Relaxed structures: Fm-3m Ag(111) on Pnma Ca2Si(011)

11 cells of Ag(111) on 1 of Ca2Si(011), with [2-31] along [100]; the film is strained by +1.5% and −3.9% in the plane and +1.1% along its normal. The learned potential PET-MAD placed the film on the substrate, for up to three pairs of terminations. DFT then relaxed up to 6 Å on each side of the interface, with the rest of the substrate held and the rest of the film rigid, and the same atoms of each slab alone.

The interface (55 Ag, 48 Ca and 24 Si atoms), relaxed in r2SCAN+rVV10:
127
Lattice="7.5898 0 0 0 10.2027 0 0 0 50.4" pbc="T T F"
Ca 3.218 3.831 7.378
Ca 0.566 8.937 7.386
Ca 6.279 1.594 8.076
Ca 5.104 6.696 8.076
Si 1.706 1.427 8.327
Si 2.087 6.526 8.324
Ca 0.838 4.049 9.499
Si 5.488 4.102 9.454
Ca 2.957 9.148 9.495
Si 5.892 9.206 9.456
Ca 3.777 2.068 10.721
Ca 0.018 7.175 10.725
Ca 0.188 0.818 11.198
Ca 3.606 5.918 11.197
Ca 6.418 3.941 12.329
Ca 4.967 9.042 12.329
Si 1.874 3.711 12.451
Si 1.921 8.812 12.451
Si 5.669 1.395 13.689
Si 5.716 6.496 13.689
Ca 2.623 1.166 13.812
Ca 1.172 6.267 13.812
Ca 3.94 4.253 14.888
Ca 7.444 9.355 14.888
Ca 0.145 3.12 15.494
Ca 3.65 8.221 15.494
Ca 4.967 1.106 16.57
Ca 6.418 6.207 16.57
Si 1.921 0.877 16.693
Si 1.874 5.978 16.693
Si 5.669 3.662 17.93
Si 5.716 8.763 17.93
Ca 2.623 3.432 18.053
Ca 1.172 8.534 18.053
Ca 7.444 1.419 19.129
Ca 3.94 6.52 19.129
Ca 3.65 0.285 19.735
Ca 0.145 5.386 19.735
Ca 4.967 3.373 20.811
Ca 6.418 8.474 20.811
Si 1.921 3.143 20.934
Si 1.874 8.245 20.934
Si 5.716 0.827 22.172
Si 5.669 5.928 22.172
Ca 1.172 0.598 22.294
Ca 2.623 5.699 22.294
Ca 7.444 3.685 23.37
Ca 3.94 8.787 23.37
Ca 3.65 2.552 23.976
Ca 0.145 7.653 23.976
Ca 6.418 0.538 25.052
Ca 4.967 5.639 25.052
Si 1.874 0.309 25.175
Si 1.921 5.41 25.175
Si 5.716 3.094 26.413
Si 5.669 8.195 26.413
Ca 1.13 2.868 26.456
Ca 2.664 7.988 26.468
Ca 7.44 5.969 27.647
Ca 3.963 0.872 27.67
Ca 3.676 4.784 27.972
Ca 0.062 9.871 28.017
Si 2.019 2.7 29.21
Si 1.768 7.77 29.224
Ca 6.797 2.783 29.59
Ca 4.567 7.81 29.659
Si 5.527 0.274 30.631
Ca 2.278 0.162 30.847
Ca 1.528 5.232 30.896
Si 5.883 5.36 30.869
Ca 4.082 2.965 31.189
Ca 7.311 8.056 31.211
Ag 6.777 1.109 32.801
Ag 4.619 9.471 32.98
Ag 5.271 6.677 33.125
Ag 6.085 3.895 33.294
Ag 2.48 7.665 33.255
Ag 1.238 2.939 33.375
Ag 3.213 4.857 33.561
Ag 0.445 5.848 33.619
Ag 1.844 0.185 33.681
Ag 3.979 1.952 33.748
Ag 7.305 8.653 33.862
Ag 4.255 7.897 35.564
Ag 4.917 5.103 35.818
Ag 0.714 1.414 35.875
Ag 5.638 2.363 35.853
Ag 2.815 3.26 35.93
Ag 0.088 4.183 35.861
Ag 2.172 6.062 35.906
Ag 3.526 0.425 35.968
Ag 6.924 6.951 35.963
Ag 1.48 8.782 35.972
Ag 6.199 9.824 35.968
Ag 5.16 0.725 38.257
Ag 2.4 1.652 38.257
Ag 7.229 2.58 38.257
Ag 4.47 3.507 38.257
Ag 1.71 4.435 38.257
Ag 6.539 5.362 38.257
Ag 3.78 6.29 38.257
Ag 1.02 7.217 38.257
Ag 5.849 8.145 38.257
Ag 3.09 9.072 38.257
Ag 0.33 10 38.257
Ag 1.959 0.054 40.624
Ag 6.789 0.981 40.624
Ag 4.029 1.909 40.624
Ag 1.269 2.836 40.624
Ag 6.099 3.764 40.624
Ag 3.339 4.691 40.624
Ag 0.579 5.619 40.624
Ag 5.409 6.547 40.624
Ag 2.649 7.474 40.624
Ag 7.479 8.402 40.624
Ag 4.719 9.329 40.624
Ag 3.586 0.318 43.016
Ag 0.826 1.246 43.016
Ag 5.656 2.173 43.016
Ag 2.896 3.1 43.016
Ag 0.136 4.028 43.016
Ag 4.966 4.956 43.016
Ag 2.206 5.883 43.016
Ag 7.036 6.811 43.016
Ag 4.276 7.738 43.016
Ag 1.516 8.666 43.016
Ag 6.346 9.593 43.016

The slab of Pnma Ca2Si(011) alone (48 Ca and 24 Si atoms), relaxed in r2SCAN+rVV10:
72
Lattice="7.5898 0 0 0 10.2027 0 0 0 38.4" pbc="T T F"
Ca 3.218 3.831 7.152
Ca 0.566 8.937 7.16
Ca 6.279 1.594 7.85
Ca 5.104 6.696 7.85
Si 1.706 1.427 8.1
Si 2.087 6.526 8.098
Si 5.488 4.102 9.228
Si 5.892 9.206 9.229
Ca 0.838 4.049 9.273
Ca 2.957 9.148 9.269
Ca 3.777 2.068 10.495
Ca 0.018 7.175 10.498
Ca 0.188 0.818 10.972
Ca 3.606 5.918 10.971
Ca 6.418 3.941 12.102
Ca 4.967 9.042 12.102
Si 1.874 3.711 12.225
Si 1.921 8.812 12.225
Si 5.669 1.395 13.463
Si 5.716 6.496 13.463
Ca 2.623 1.166 13.586
Ca 1.172 6.267 13.586
Ca 3.94 4.253 14.662
Ca 7.444 9.355 14.662
Ca 0.145 3.12 15.267
Ca 3.65 8.221 15.267
Ca 4.967 1.106 16.344
Ca 6.418 6.207 16.344
Si 1.921 0.877 16.466
Si 1.874 5.978 16.466
Si 5.669 3.662 17.704
Si 5.716 8.763 17.704
Ca 2.623 3.432 17.827
Ca 1.172 8.534 17.827
Ca 7.444 1.419 18.903
Ca 3.94 6.52 18.903
Ca 3.65 0.285 19.509
Ca 0.145 5.386 19.509
Ca 4.967 3.373 20.585
Ca 6.418 8.474 20.585
Si 1.921 3.143 20.708
Si 1.874 8.245 20.708
Si 5.716 0.827 21.945
Si 5.669 5.928 21.945
Ca 1.172 0.598 22.068
Ca 2.623 5.699 22.068
Ca 7.444 3.685 23.144
Ca 3.94 8.787 23.144
Ca 3.65 2.552 23.75
Ca 0.145 7.653 23.75
Ca 6.418 0.538 24.826
Ca 4.967 5.639 24.826
Si 1.874 0.309 24.949
Si 1.921 5.41 24.949
Si 5.716 3.094 26.187
Si 5.669 8.195 26.187
Ca 1.209 2.877 26.304
Ca 2.585 7.978 26.304
Ca 3.984 0.873 27.439
Ca 7.4 5.976 27.439
Ca 3.804 4.747 27.916
Ca 7.579 9.85 27.917
Ca 6.752 2.759 29.127
Ca 4.63 7.86 29.127
Si 2.107 2.681 29.202
Si 1.686 7.784 29.203
Si 5.499 0.286 30.288
Si 5.884 5.387 30.288
Ca 2.475 0.081 30.576
Ca 1.319 5.183 30.575
Ca 4.383 2.967 31.228
Ca 7 8.069 31.228

The strained slab of Fm-3m Ag(111) alone (55 Ag atoms), relaxed in r2SCAN+rVV10:
55
Lattice="7.5898 0 0 0 10.2027 0 0 0 23.04" pbc="T T F"
Ag 1.878 0.217 6.762
Ag 6.708 1.146 6.762
Ag 3.948 2.071 6.763
Ag 1.189 3.001 6.762
Ag 6.018 3.929 6.762
Ag 3.259 4.855 6.761
Ag 0.499 5.783 6.761
Ag 5.33 6.709 6.763
Ag 2.568 7.637 6.763
Ag 7.397 8.566 6.763
Ag 4.638 9.492 6.762
Ag 6.271 9.75 9.15
Ag 3.51 0.475 9.15
Ag 0.75 1.404 9.15
Ag 5.58 2.33 9.15
Ag 2.821 3.259 9.15
Ag 0.061 4.185 9.151
Ag 4.891 5.113 9.15
Ag 2.13 6.041 9.151
Ag 6.959 6.969 9.151
Ag 4.2 7.896 9.151
Ag 1.441 8.823 9.15
Ag 5.144 0.731 11.52
Ag 2.384 1.659 11.52
Ag 7.214 2.586 11.52
Ag 4.454 3.514 11.52
Ag 1.694 4.441 11.52
Ag 6.524 5.369 11.52
Ag 3.764 6.296 11.52
Ag 1.004 7.224 11.52
Ag 5.834 8.151 11.52
Ag 3.074 9.079 11.52
Ag 0.314 10.006 11.52
Ag 1.943 0.06 13.887
Ag 6.773 0.988 13.887
Ag 4.013 1.915 13.887
Ag 1.254 2.843 13.887
Ag 6.083 3.77 13.887
Ag 3.323 4.698 13.887
Ag 0.564 5.625 13.887
Ag 5.393 6.553 13.887
Ag 2.633 7.48 13.887
Ag 7.463 8.408 13.887
Ag 4.703 9.335 13.887
Ag 3.571 0.324 16.279
Ag 0.811 1.252 16.279
Ag 5.641 2.179 16.279
Ag 2.881 3.107 16.279
Ag 0.121 4.034 16.279
Ag 4.951 4.962 16.279
Ag 2.191 5.889 16.279
Ag 7.021 6.817 16.279
Ag 4.261 7.744 16.279
Ag 1.501 8.672 16.279
Ag 6.331 9.599 16.279
